Relaxed crystal structures

ReAlGe (P4/nmm), relaxed in r2SCAN:
{"group": "P4/nmm", "origin": 2, "cell": {"a": 3.247, "c": 16.305}, "sites": [["Re", "2c", 0.25, 0.25, 0.1299], ["Re", "2c", 0.25, 0.25, 0.6201], ["Al", "2c", 0.25, 0.25, 0.9575], ["Al", "2c", 0.25, 0.25, 0.2917], ["Ge", "2c", 0.25, 0.25, 0.7943], ["Ge", "2c", 0.25, 0.25, 0.454]]}

ReAlGe (P4/mmm), relaxed in r2SCAN:
{"group": "P4/mmm", "cell": {"a": 3.243, "c": 8.13}, "sites": [["Re", "1a", 0, 0, 0], ["Re", "1d", 0.5, 0.5, 0.5], ["Al", "2h", 0.5, 0.5, 0.1583], ["Ge", "2g", 0, 0, 0.3304]]}

Re2GaAlGe2 (P4/nmm), relaxed in r2SCAN:
{"group": "P4/nmm", "origin": 2, "cell": {"a": 3.253, "c": 16.286}, "sites": [["Re", "2c", 0.25, 0.25, 0.1205], ["Re", "2c", 0.25, 0.25, 0.6216], ["Ge", "2c", 0.25, 0.25, 0.9537], ["Ge", "2c", 0.25, 0.25, 0.4537], ["Al", "2c", 0.25, 0.25, 0.791], ["Ga", "2c", 0.25, 0.25, 0.2902]]}

MoReAlGe3 (P4/nmm), relaxed in PBE:
{"group": "P4/nmm", "origin": 2, "cell": {"a": 4.664, "c": 8.271}, "sites": [["Re", "2a", 0.75, 0.25, 0], ["Al", "2c", 0.25, 0.25, 0.1671], ["Ge", "2c", 0.25, 0.25, 0.8453], ["Ge", "4f", 0.75, 0.25, 0.3355], ["Mo", "2c", 0.25, 0.25, 0.497]]}

TaMo2Ge3Si3 (P4/nmm), relaxed in PBE:
{"group": "P4/nmm", "origin": 2, "cell": {"a": 3.293, "c": 24.591}, "sites": [["Si", "2c", 0.25, 0.25, 0.9728], ["Mo", "2c", 0.25, 0.25, 0.0794], ["Si", "2c", 0.25, 0.25, 0.8679], ["Si", "2c", 0.25, 0.25, 0.1859], ["Mo", "2c", 0.25, 0.25, 0.762], ["Ge", "2c", 0.25, 0.25, 0.2936], ["Ge", "2c", 0.25, 0.25, 0.6457], ["Ta", "2c", 0.25, 0.25, 0.4119], ["Ge", "2c", 0.25, 0.25, 0.5298]]}

VReRuGe (P4/nmm), relaxed in PBE:
{"group": "P4/nmm", "origin": 2, "cell": {"a": 4.28, "c": 6.083}, "sites": [["Re", "2a", 0.75, 0.25, 0], ["Ru", "2b", 0.75, 0.25, 0.5], ["V", "2c", 0.25, 0.25, 0.2358], ["Ge", "2c", 0.25, 0.25, 0.736]]}

TiRuOsGe (P4/nmm), relaxed in PBE:
{"group": "P4/nmm", "origin": 2, "cell": {"a": 4.316, "c": 6.104}, "sites": [["Os", "2a", 0.75, 0.25, 0], ["Ru", "2b", 0.75, 0.25, 0.5], ["Ti", "2c", 0.25, 0.25, 0.2509], ["Ge", "2c", 0.25, 0.25, 0.7472]]}

TiRuOsGe (P4/nmm), relaxed in r2SCAN:
{"group": "P4/nmm", "origin": 2, "cell": {"a": 4.287, "c": 6.062}, "sites": [["Os", "2a", 0.75, 0.25, 0], ["Ru", "2b", 0.75, 0.25, 0.5], ["Ti", "2c", 0.25, 0.25, 0.2515], ["Ge", "2c", 0.25, 0.25, 0.7481]]}

Ti2RuOs3Ge2 (P4/nmm), relaxed in r2SCAN:
{"group": "P4/nmm", "origin": 2, "cell": {"a": 4.294, "c": 12.147}, "sites": [["Ru", "2a", 0.75, 0.25, 0], ["Os", "4f", 0.75, 0.25, 0.2489], ["Os", "2b", 0.75, 0.25, 0.5], ["Ti", "2c", 0.25, 0.25, 0.1236], ["Ge", "2c", 0.25, 0.25, 0.3748], ["Ti", "2c", 0.25, 0.25, 0.6257], ["Ge", "2c", 0.25, 0.25, 0.8762]]}
